Relaxed structures from a DFT study of B at the coincidence interface of Rh(111) with N-terminated TiN(111)

They can include metastable forms and reference structures, such as a clean host or a free molecule. Learned potentials proposed many of the starting structures, and made any amorphous part.

A slab (BN52Rh96Ti39), relaxed in r2SCAN with the first 42 atoms held:
188
Lattice="10.7495 0 0 -5.3747 9.3093 0 0 0 32.72" pbc="T T F"
Ti 4.55 0.288 12.48
Ti 7.422 0.958 12.477
Ti -0.469 1.658 12.48
Ti 2.421 2.4 12.529
Ti 5.373 3.112 12.477
Ti 8.263 3.81 12.477
Ti 0.378 4.551 12.488
Ti 3.299 5.223 12.488
Ti 6.228 5.936 12.48
Ti -1.627 6.724 12.529
Ti 1.257 7.416 12.488
Ti 4.141 8.067 12.529
Ti -3.73 8.833 12.622
N 0.759 2.892 13.415
N 3.698 3.566 13.418
N -1.256 5.034 13.418
N 1.645 5.73 13.367
N 4.545 6.382 13.415
N -0.37 7.916 13.415
N 2.493 8.59 13.418
N 2.907 0.768 13.537
N 5.789 1.435 13.547
N 8.667 2.158 13.547
N 6.601 4.289 13.547
N -3.284 7.118 13.537
N 5.31 9.304 13.537
Rh 4.339 1.011 15.246
Rh 9.76 1.114 15.246
Rh 6.96 5.757 15.246
Rh 1.761 1.071 15.317
Rh 6.95 1.084 15.296
Rh 8.39 3.339 15.296
Rh 0.394 3.373 15.324
Rh 3.078 3.438 15.32
Rh 5.717 3.459 15.296
Rh -1.057 5.635 15.32
Rh 1.645 5.73 15.347
Rh 4.311 5.826 15.324
Rh -2.448 7.959 15.317
Rh 0.228 7.992 15.324
Rh 2.913 8.118 15.32
Rh 5.621 8.16 15.317
B -3.73 8.833 6.151
N 2.697 0.538 6.441
N -3.377 7.415 6.441
N -5.134 9.237 6.441
N 5.752 1.431 6.474
N 8.69 2.127 6.474
N 0.798 2.873 6.545
N 3.696 3.526 6.476
N 6.618 4.323 6.474
N -1.289 5.056 6.476
N 1.645 5.73 6.481
N 4.543 6.425 6.545
N -0.406 7.892 6.545
N 2.528 8.608 6.476
Ti 9.159 0.474 7.21
Ti 4.086 1.851 7.21
Ti -2.934 5.556 7.21
Ti 7.02 2.627 7.253
Ti -0.882 3.388 7.277
Ti 2.06 4.079 7.287
Ti 4.937 4.712 7.277
Ti 0.008 6.196 7.287
Ti 2.867 6.915 7.287
Ti 0.881 9.09 7.277
Ti 1.188 1.355 7.515
Ti 5.662 7.521 7.515
Ti -1.915 8.314 7.515
N 7.439 0.954 8.738
N 5.361 3.101 8.738
N 8.259 3.826 8.738
N 4.527 0.249 8.77
N -0.424 1.657 8.771
N 2.469 2.37 8.771
N 0.394 4.552 8.778
N 3.29 5.235 8.778
N 6.207 5.974 8.77
N -1.677 6.697 8.771
N 1.251 7.402 8.778
N 4.143 8.123 8.771
N -3.73 8.833 8.927
Ti 5.801 1.417 9.914
Ti 8.677 2.176 9.914
Ti 3.695 3.539 9.929
Ti 6.581 4.288 9.914
Ti -1.278 5.05 9.929
Ti 1.645 5.73 9.92
Ti 2.517 8.601 9.929
Ti 2.868 0.707 10.02
Ti 0.787 2.896 9.979
Ti 4.528 6.404 9.978
Ti -3.317 7.183 10.02
Ti -0.38 7.89 9.978
Ti -5.366 9.3 10.02
N 7.02 2.627 11.143
N -0.855 3.342 11.146
N 2.057 4.06 11.128
N 4.963 4.76 11.146
N -0.007 6.208 11.128
N 2.885 6.922 11.128
N 0.826 9.088 11.146
N 9.076 0.489 11.156
N 1.23 1.197 11.202
N 4.14 1.915 11.156
N -2.907 5.477 11.156
N 5.778 7.637 11.202
N -2.073 8.356 11.202
Rh 0.306 0.337 17.484
Rh 3.022 0.282 17.484
Rh 5.677 0.288 17.487
Rh 8.35 0.325 17.487
Rh -1.027 2.634 17.488
Rh 1.683 2.634 17.505
Rh 4.362 2.632 17.487
Rh 7.022 2.628 17.511
Rh -2.396 4.93 17.487
Rh 0.31 4.95 17.508
Rh 2.993 4.965 17.508
Rh 5.667 4.965 17.488
Rh -1.054 7.249 17.504
Rh -3.759 7.267 17.484
Rh 1.639 7.282 17.508
Rh 4.312 7.313 17.504
Rh 0.306 1.849 19.678
Rh 2.993 1.85 19.688
Rh 5.679 1.854 19.679
Rh 8.367 1.854 19.679
Rh -1.042 4.181 19.684
Rh 1.649 4.177 19.695
Rh 4.338 4.18 19.684
Rh 7.023 4.182 19.679
Rh -2.387 6.509 19.687
Rh 0.3 6.511 19.695
Rh 2.995 6.512 19.695
Rh 5.683 6.512 19.678
Rh -3.727 8.836 19.68
Rh -1.044 8.838 19.678
Rh 1.648 8.839 19.684
Rh 4.339 8.839 19.688
Rh 1.651 1.08 21.891
Rh 4.34 1.077 21.889
Rh 7.027 1.081 21.892
Rh 9.713 1.083 21.889
Rh 0.305 3.41 21.888
Rh 2.995 3.405 21.891
Rh 5.682 3.405 21.892
Rh 8.367 3.408 21.892
Rh -1.038 5.734 21.89
Rh 1.65 5.734 21.892
Rh 4.336 5.731 21.888
Rh 7.022 5.733 21.888
Rh -2.38 8.061 21.891
Rh 0.31 8.061 21.888
Rh 2.995 8.063 21.891
Rh 5.68 8.061 21.891
Rh 0.307 0.305 24.069
Rh 2.994 0.303 24.069
Rh 5.682 0.303 24.069
Rh 8.371 0.305 24.07
Rh -1.038 2.633 24.069
Rh 1.648 2.631 24.068
Rh 4.336 2.628 24.069
Rh 7.024 2.632 24.071
Rh -2.384 4.961 24.069
Rh 0.304 4.96 24.073
Rh 2.993 4.957 24.073
Rh 5.679 4.959 24.069
Rh -3.727 7.287 24.069
Rh -1.038 7.288 24.068
Rh 1.651 7.287 24.073
Rh 4.337 7.286 24.068
Rh 0.309 1.856 26.222
Rh 2.998 1.855 26.222
Rh 5.685 1.857 26.224
Rh 8.37 1.857 26.224
Rh -1.035 4.183 26.224
Rh 1.653 4.182 26.222
Rh 4.341 4.183 26.224
Rh 7.027 4.182 26.224
Rh -2.379 6.51 26.222
Rh 0.309 6.511 26.223
Rh 2.997 6.511 26.223
Rh 5.684 6.51 26.222
Rh -3.722 8.838 26.222
Rh -1.034 8.839 26.222
Rh 1.653 8.839 26.224
Rh 4.34 8.84 26.223

A slab (BN52Rh96Ti39), relaxed in r2SCAN with the first 42 atoms held:
188
Lattice="10.7495 0 0 -5.3747 9.3093 0 0 0 32.72" pbc="T T F"
Ti 4.55 0.288 12.48
Ti 7.422 0.958 12.477
Ti -0.469 1.658 12.48
Ti 2.421 2.4 12.529
Ti 5.373 3.112 12.477
Ti 8.263 3.81 12.477
Ti 0.378 4.551 12.488
Ti 3.299 5.223 12.488
Ti 6.228 5.936 12.48
Ti -1.627 6.724 12.529
Ti 1.257 7.416 12.488
Ti 4.141 8.067 12.529
Ti -3.73 8.833 12.622
N 0.759 2.892 13.415
N 3.698 3.566 13.418
N -1.256 5.034 13.418
N 1.645 5.73 13.367
N 4.545 6.382 13.415
N -0.37 7.916 13.415
N 2.493 8.59 13.418
N 2.907 0.768 13.537
N 5.789 1.435 13.547
N 8.667 2.158 13.547
N 6.601 4.289 13.547
N -3.284 7.118 13.537
N 5.31 9.304 13.537
Rh 4.339 1.011 15.246
Rh 9.76 1.114 15.246
Rh 6.96 5.757 15.246
Rh 1.761 1.071 15.317
Rh 6.95 1.084 15.296
Rh 8.39 3.339 15.296
Rh 0.394 3.373 15.324
Rh 3.078 3.438 15.32
Rh 5.717 3.459 15.296
Rh -1.057 5.635 15.32
Rh 1.645 5.73 15.347
Rh 4.311 5.826 15.324
Rh -2.448 7.959 15.317
Rh 0.228 7.992 15.324
Rh 2.913 8.118 15.32
Rh 5.621 8.16 15.317
N 10.744 -0.001 6.518
N 2.882 0.715 6.518
N 5.777 1.432 6.506
N 8.675 2.148 6.506
N 0.817 2.861 6.507
N 3.711 3.579 6.507
N 6.607 4.301 6.506
N -1.251 5.017 6.507
N 1.645 5.73 6.5
N 4.543 6.448 6.507
N -3.317 7.166 6.518
N -0.426 7.881 6.507
N 2.475 8.595 6.507
Ti 9.091 0.48 7.276
Ti 1.231 1.195 7.286
Ti 4.124 1.907 7.276
Ti 7.02 2.627 7.264
Ti -0.835 3.346 7.268
Ti 2.057 4.058 7.265
Ti 4.949 4.774 7.268
Ti -2.906 5.494 7.276
Ti -0.009 6.209 7.265
Ti 2.887 6.923 7.265
Ti 5.779 7.639 7.285
Ti -2.076 8.356 7.285
Ti 0.82 9.07 7.268
N 4.533 0.24 8.817
N 7.434 0.955 8.805
N -0.42 1.667 8.817
N 2.467 2.384 8.816
N 5.364 3.104 8.805
N 8.26 3.822 8.805
N 0.406 4.534 8.805
N 3.3 5.255 8.805
N 6.195 5.974 8.817
N -1.664 6.691 8.816
N 1.229 7.401 8.805
N 4.132 8.115 8.816
N -3.73 8.833 8.833
Ti 5.792 1.431 9.93
Ti 8.669 2.162 9.93
Ti 0.806 2.869 9.93
Ti 3.71 3.557 9.933
Ti 6.597 4.288 9.93
Ti -1.271 5.028 9.933
Ti 1.644 5.73 9.909
Ti 4.542 6.435 9.93
Ti -0.414 7.887 9.93
Ti 2.494 8.606 9.934
Ti 10.748 0 9.969
Ti 2.88 0.711 9.969
Ti -3.319 7.17 9.969
N -0.843 3.338 11.145
N 2.057 4.056 11.124
N 4.96 4.772 11.145
N -0.011 6.211 11.125
N 2.889 6.924 11.124
N 0.817 9.08 11.145
N 9.083 0.484 11.16
N 1.233 1.186 11.186
N 4.132 1.912 11.16
N 7.019 2.627 11.16
N -2.906 5.486 11.16
N 5.786 7.645 11.185
N -2.084 8.358 11.185
Rh 0.304 0.333 17.487
Rh 3.017 0.278 17.487
Rh 5.673 0.285 17.488
Rh 8.348 0.322 17.489
Rh -1.031 2.63 17.489
Rh 1.68 2.629 17.506
Rh 4.359 2.627 17.489
Rh 7.018 2.625 17.512
Rh -2.4 4.927 17.488
Rh 0.306 4.946 17.508
Rh 2.99 4.961 17.507
Rh 5.665 4.961 17.488
Rh -1.058 7.247 17.505
Rh -3.762 7.265 17.486
Rh 1.636 7.279 17.507
Rh 4.31 7.31 17.506
Rh 0.299 1.843 19.681
Rh 2.989 1.843 19.69
Rh 5.674 1.848 19.682
Rh 8.361 1.849 19.682
Rh -1.049 4.174 19.68
Rh 1.643 4.17 19.692
Rh 4.334 4.173 19.681
Rh 7.017 4.176 19.681
Rh -2.394 6.502 19.69
Rh 0.294 6.506 19.691
Rh 2.991 6.506 19.692
Rh 5.678 6.506 19.68
Rh -3.732 8.83 19.686
Rh -1.05 8.832 19.68
Rh 1.643 8.835 19.681
Rh 4.332 8.835 19.691
Rh 1.642 1.07 21.9
Rh 4.333 1.07 21.89
Rh 7.019 1.073 21.893
Rh 9.705 1.076 21.891
Rh 0.301 3.393 21.881
Rh 2.982 3.389 21.885
Rh 5.674 3.397 21.893
Rh 8.358 3.4 21.893
Rh -1.052 5.735 21.884
Rh 1.643 5.726 21.872
Rh 4.334 5.732 21.881
Rh 7.014 5.725 21.89
Rh -2.39 8.054 21.899
Rh 0.292 8.055 21.881
Rh 2.996 8.056 21.886
Rh 5.674 8.055 21.899
Rh 0.239 4.918 24.035
Rh 3.041 4.916 24.035
Rh 1.642 7.344 24.036
Rh 0.299 0.295 24.072
Rh 2.983 0.294 24.072
Rh 5.671 0.296 24.079
Rh 8.364 0.299 24.08
Rh -1.046 2.621 24.079
Rh 1.64 2.619 24.094
Rh 4.329 2.617 24.079
Rh 7.016 2.623 24.07
Rh -2.395 4.954 24.079
Rh 5.673 4.95 24.079
Rh -3.736 7.279 24.072
Rh -1.049 7.28 24.092
Rh 4.332 7.279 24.095
B 1.641 5.723 25.332
Rh 0.285 1.828 26.232
Rh 3.006 1.828 26.231
Rh 5.681 1.85 26.234
Rh 8.358 1.851 26.234
Rh -1.066 4.161 26.249
Rh 4.357 4.159 26.249
Rh 7.019 4.169 26.234
Rh -2.411 6.497 26.231
Rh 5.699 6.495 26.232
Rh -3.731 8.828 26.225
Rh -1.052 8.851 26.231
Rh 1.644 8.858 26.25
Rh 4.338 8.854 26.232
Rh 1.647 4.046 26.436
Rh 0.192 6.566 26.435
Rh 3.098 6.564 26.433

A slab (BN52Rh95Ti39), relaxed in r2SCAN with the first 42 atoms held:
187
Lattice="10.7495 0 0 -5.3747 9.3093 0 0 0 32.72" pbc="T T F"
Ti 4.55 0.288 12.48
Ti 7.422 0.958 12.477
Ti -0.469 1.658 12.48
Ti 2.421 2.4 12.529
Ti 5.373 3.112 12.477
Ti 8.263 3.81 12.477
Ti 0.378 4.551 12.488
Ti 3.299 5.223 12.488
Ti 6.228 5.936 12.48
Ti -1.627 6.724 12.529
Ti 1.257 7.416 12.488
Ti 4.141 8.067 12.529
Ti -3.73 8.833 12.622
N 0.759 2.892 13.415
N 3.698 3.566 13.418
N -1.256 5.034 13.418
N 1.645 5.73 13.367
N 4.545 6.382 13.415
N -0.37 7.916 13.415
N 2.493 8.59 13.418
N 2.907 0.768 13.537
N 5.789 1.435 13.547
N 8.667 2.158 13.547
N 6.601 4.289 13.547
N -3.284 7.118 13.537
N 5.31 9.304 13.537
Rh 4.339 1.011 15.246
Rh 9.76 1.114 15.246
Rh 6.96 5.757 15.246
Rh 1.761 1.071 15.317
Rh 6.95 1.084 15.296
Rh 8.39 3.339 15.296
Rh 0.394 3.373 15.324
Rh 3.078 3.438 15.32
Rh 5.717 3.459 15.296
Rh -1.057 5.635 15.32
Rh 1.645 5.73 15.347
Rh 4.311 5.826 15.324
Rh -2.448 7.959 15.317
Rh 0.228 7.992 15.324
Rh 2.913 8.118 15.32
Rh 5.621 8.16 15.317
N 10.744 -0.001 6.518
N 2.881 0.715 6.518
N 5.776 1.432 6.506
N 8.675 2.148 6.506
N 0.817 2.861 6.508
N 3.71 3.579 6.507
N 6.606 4.301 6.506
N -1.252 5.016 6.507
N 1.644 5.73 6.501
N 4.543 6.447 6.507
N -3.317 7.166 6.518
N -0.426 7.881 6.508
N 2.475 8.595 6.507
Ti 9.09 0.479 7.276
Ti 1.231 1.195 7.286
Ti 4.124 1.907 7.276
Ti 7.019 2.627 7.264
Ti -0.836 3.346 7.268
Ti 2.056 4.058 7.265
Ti 4.949 4.774 7.268
Ti -2.906 5.494 7.276
Ti -0.009 6.209 7.265
Ti 2.886 6.923 7.265
Ti 5.779 7.639 7.286
Ti -2.076 8.356 7.286
Ti 0.82 9.07 7.268
N 4.533 0.24 8.817
N 7.434 0.955 8.804
N -0.42 1.667 8.817
N 2.466 2.384 8.817
N 5.364 3.104 8.804
N 8.26 3.822 8.805
N 0.405 4.534 8.805
N 3.3 5.255 8.805
N 6.195 5.974 8.817
N -1.664 6.691 8.817
N 1.228 7.401 8.805
N 4.131 8.115 8.816
N -3.73 8.833 8.833
Ti 5.792 1.431 9.93
Ti 8.669 2.162 9.93
Ti 0.806 2.869 9.93
Ti 3.71 3.557 9.934
Ti 6.597 4.288 9.93
Ti -1.271 5.028 9.933
Ti 1.644 5.73 9.909
Ti 4.541 6.435 9.93
Ti -0.414 7.887 9.93
Ti 2.494 8.606 9.934
Ti 10.748 0 9.969
Ti 2.88 0.711 9.969
Ti -3.319 7.17 9.969
N -0.843 3.338 11.146
N 2.056 4.056 11.124
N 4.96 4.772 11.145
N -0.011 6.211 11.125
N 2.889 6.923 11.124
N 0.817 9.08 11.146
N 9.082 0.484 11.16
N 1.233 1.186 11.186
N 4.132 1.912 11.16
N 7.019 2.627 11.16
N -2.906 5.485 11.16
N 5.786 7.645 11.185
N -2.085 8.359 11.185
Rh 0.305 0.334 17.485
Rh 3.019 0.277 17.484
Rh 5.675 0.284 17.488
Rh 8.348 0.322 17.488
Rh -1.031 2.631 17.489
Rh 1.681 2.631 17.503
Rh 4.359 2.627 17.487
Rh 7.02 2.625 17.523
Rh -2.397 4.928 17.487
Rh 0.307 4.946 17.508
Rh 2.991 4.962 17.507
Rh 5.665 4.962 17.487
Rh -1.056 7.245 17.502
Rh -3.762 7.265 17.484
Rh 1.636 7.279 17.507
Rh 4.309 7.31 17.503
Rh 0.305 1.843 19.677
Rh 2.987 1.845 19.686
Rh 5.676 1.848 19.677
Rh 8.369 1.845 19.691
Rh -1.045 4.177 19.684
Rh 1.645 4.173 19.693
Rh 4.333 4.175 19.68
Rh 7.019 4.175 19.677
Rh -2.392 6.506 19.687
Rh 0.297 6.505 19.693
Rh 2.991 6.506 19.693
Rh 5.677 6.508 19.676
Rh -3.732 8.831 19.684
Rh -1.05 8.831 19.677
Rh 1.644 8.831 19.684
Rh 4.337 8.831 19.688
Rh 1.644 1.068 21.896
Rh 4.349 1.073 21.867
Rh 7.021 1.072 21.899
Rh 9.704 1.077 21.881
Rh 0.299 3.403 21.884
Rh 2.989 3.395 21.889
Rh 5.672 3.399 21.896
Rh 8.362 3.401 21.898
Rh -1.05 5.731 21.895
Rh 1.645 5.727 21.889
Rh 4.333 5.726 21.884
Rh 7.021 5.711 21.867
Rh -2.386 8.054 21.883
Rh 0.298 8.057 21.893
Rh 2.989 8.055 21.888
Rh 5.679 8.056 21.896
Rh 0.301 0.296 24.108
Rh 2.955 0.324 24.093
Rh 5.675 0.298 24.066
Rh 8.37 0.3 24.06
Rh -1.044 2.619 24.058
Rh 1.634 2.627 24.07
Rh 4.327 2.612 24.061
Rh 7.016 2.624 24.073
Rh 2.985 4.949 24.064
Rh -2.394 4.951 24.066
Rh 0.291 4.959 24.074
Rh 5.677 4.957 24.059
Rh -3.774 7.291 24.093
Rh -1.046 7.281 24.07
Rh 1.637 7.282 24.075
Rh 4.325 7.282 24.071
B -2.859 8.326 25.623
Rh 5.674 1.846 26.22
Rh 8.369 1.845 26.22
Rh 0.294 1.867 26.209
Rh 2.999 1.897 26.224
Rh -1.02 4.146 26.221
Rh 1.644 4.18 26.226
Rh 4.334 4.175 26.222
Rh 7.021 4.177 26.22
Rh 0.308 6.497 26.233
Rh 2.985 6.501 26.226
Rh 5.638 6.469 26.224
Rh 1.68 8.825 26.22
Rh 4.312 8.827 26.21
Rh -2.392 6.446 26.29
Rh -0.996 8.863 26.29

A slab (BN52Rh96Ti39), relaxed in r2SCAN with the first 42 atoms held:
188
Lattice="10.7495 0 0 -5.3747 9.3093 0 0 0 32.72" pbc="T T F"
Ti 4.55 0.288 12.48
Ti 7.422 0.958 12.477
Ti -0.469 1.658 12.48
Ti 2.421 2.4 12.529
Ti 5.373 3.112 12.477
Ti 8.263 3.81 12.477
Ti 0.378 4.551 12.488
Ti 3.299 5.223 12.488
Ti 6.228 5.936 12.48
Ti -1.627 6.724 12.529
Ti 1.257 7.416 12.488
Ti 4.141 8.067 12.529
Ti -3.73 8.833 12.622
N 0.759 2.892 13.415
N 3.698 3.566 13.418
N -1.256 5.034 13.418
N 1.645 5.73 13.367
N 4.545 6.382 13.415
N -0.37 7.916 13.415
N 2.493 8.59 13.418
N 2.907 0.768 13.537
N 5.789 1.435 13.547
N 8.667 2.158 13.547
N 6.601 4.289 13.547
N -3.284 7.118 13.537
N 5.31 9.304 13.537
Rh 4.339 1.011 15.246
Rh 9.76 1.114 15.246
Rh 6.96 5.757 15.246
Rh 1.761 1.071 15.317
Rh 6.95 1.084 15.296
Rh 8.39 3.339 15.296
Rh 0.394 3.373 15.324
Rh 3.078 3.438 15.32
Rh 5.717 3.459 15.296
Rh -1.057 5.635 15.32
Rh 1.645 5.73 15.347
Rh 4.311 5.826 15.324
Rh -2.448 7.959 15.317
Rh 0.228 7.992 15.324
Rh 2.913 8.118 15.32
Rh 5.621 8.16 15.317
N 2.881 0.715 6.518
N 5.776 1.432 6.506
N 8.675 2.147 6.506
N 0.817 2.861 6.508
N 3.71 3.578 6.507
N 6.606 4.3 6.506
N -1.252 5.016 6.507
N 1.644 5.729 6.5
N 4.543 6.447 6.507
N -3.317 7.166 6.518
N -0.426 7.881 6.507
N 2.475 8.594 6.507
N 5.369 9.308 6.518
Ti 9.09 0.479 7.276
Ti 1.231 1.194 7.286
Ti 4.124 1.906 7.276
Ti 7.019 2.626 7.264
Ti -0.836 3.346 7.268
Ti 2.056 4.058 7.265
Ti 4.949 4.773 7.268
Ti -2.906 5.494 7.276
Ti -0.009 6.209 7.265
Ti 2.886 6.922 7.265
Ti 5.778 7.639 7.286
Ti -2.076 8.355 7.286
Ti 0.82 9.069 7.268
N 4.533 0.239 8.817
N 7.434 0.954 8.805
N -0.42 1.667 8.817
N 2.466 2.383 8.817
N 5.364 3.103 8.804
N 8.26 3.822 8.804
N 0.405 4.534 8.805
N 3.3 5.254 8.805
N 6.195 5.973 8.817
N -1.664 6.691 8.816
N 1.228 7.401 8.805
N 4.131 8.114 8.816
N -3.73 8.833 8.833
Ti 5.792 1.431 9.93
Ti 8.669 2.161 9.93
Ti 0.806 2.868 9.93
Ti 3.71 3.557 9.934
Ti 6.597 4.288 9.93
Ti -1.271 5.028 9.934
Ti 1.644 5.729 9.909
Ti 4.541 6.435 9.93
Ti -0.414 7.886 9.93
Ti 2.494 8.605 9.934
Ti 10.748 -0.001 9.969
Ti 2.88 0.711 9.969
Ti -3.319 7.17 9.968
N -0.843 3.338 11.146
N 2.056 4.056 11.125
N 4.96 4.772 11.145
N -0.011 6.21 11.125
N 2.889 6.923 11.124
N 0.817 9.08 11.145
N 9.082 0.483 11.16
N 1.233 1.186 11.186
N 4.132 1.912 11.16
N 7.019 2.627 11.159
N -2.906 5.485 11.16
N 5.786 7.645 11.185
N -2.085 8.358 11.186
Rh 0.307 0.336 17.486
Rh 3.021 0.28 17.486
Rh 5.678 0.288 17.49
Rh 8.35 0.326 17.491
Rh -1.029 2.633 17.488
Rh 1.683 2.633 17.503
Rh 4.363 2.63 17.488
Rh 7.021 2.626 17.515
Rh -2.397 4.931 17.488
Rh 0.309 4.949 17.507
Rh 2.993 4.964 17.506
Rh 5.668 4.965 17.488
Rh -1.055 7.249 17.504
Rh -3.759 7.267 17.486
Rh 1.639 7.283 17.508
Rh 4.313 7.313 17.504
Rh 0.308 1.85 19.677
Rh 2.991 1.85 19.687
Rh 5.676 1.854 19.682
Rh 8.369 1.855 19.682
Rh -1.041 4.182 19.682
Rh 1.649 4.177 19.694
Rh 4.335 4.181 19.682
Rh 7.022 4.185 19.679
Rh -2.388 6.51 19.69
Rh 0.3 6.508 19.693
Rh 2.995 6.509 19.693
Rh 5.683 6.512 19.68
Rh -3.727 8.835 19.683
Rh -1.048 8.835 19.679
Rh 1.648 8.836 19.686
Rh 4.342 8.837 19.688
Rh 1.65 1.08 21.892
Rh 4.344 1.08 21.882
Rh 7.027 1.08 21.896
Rh 9.709 1.086 21.882
Rh 0.304 3.409 21.888
Rh 2.996 3.405 21.892
Rh 5.68 3.399 21.884
Rh 8.368 3.402 21.885
Rh -1.039 5.734 21.891
Rh 1.65 5.735 21.892
Rh 4.336 5.731 21.888
Rh 7.022 5.729 21.891
Rh -2.378 8.062 21.893
Rh 0.315 8.063 21.88
Rh 2.989 8.065 21.884
Rh 5.677 8.062 21.894
Rh 0.308 0.297 24.069
Rh 2.993 0.294 24.069
Rh 5.677 0.301 24.069
Rh 8.375 0.303 24.07
Rh -1.037 2.635 24.067
Rh 1.648 2.627 24.067
Rh 4.335 2.628 24.068
Rh 7.024 2.636 24.07
Rh -2.391 4.966 24.07
Rh 0.301 4.962 24.071
Rh 2.996 4.959 24.071
Rh 5.686 4.962 24.068
Rh -3.726 7.288 24.082
Rh -1.046 7.291 24.067
Rh 1.651 7.285 24.072
Rh 4.345 7.289 24.069
Rh 0.299 1.87 26.228
Rh 3.008 1.871 26.229
Rh 5.685 1.856 26.222
Rh 8.368 1.856 26.222
Rh 7.027 4.146 26.22
Rh -1.027 4.168 26.23
Rh 1.654 4.183 26.218
Rh 4.334 4.167 26.229
Rh 0.326 6.51 26.228
Rh 2.981 6.514 26.228
Rh 1.653 8.841 26.221
Rh -1.002 8.856 26.219
Rh 4.309 8.858 26.219
Rh -2.295 6.463 26.282
Rh 5.601 6.463 26.281
Rh -3.722 8.935 26.282
B -3.721 7.288 27.344
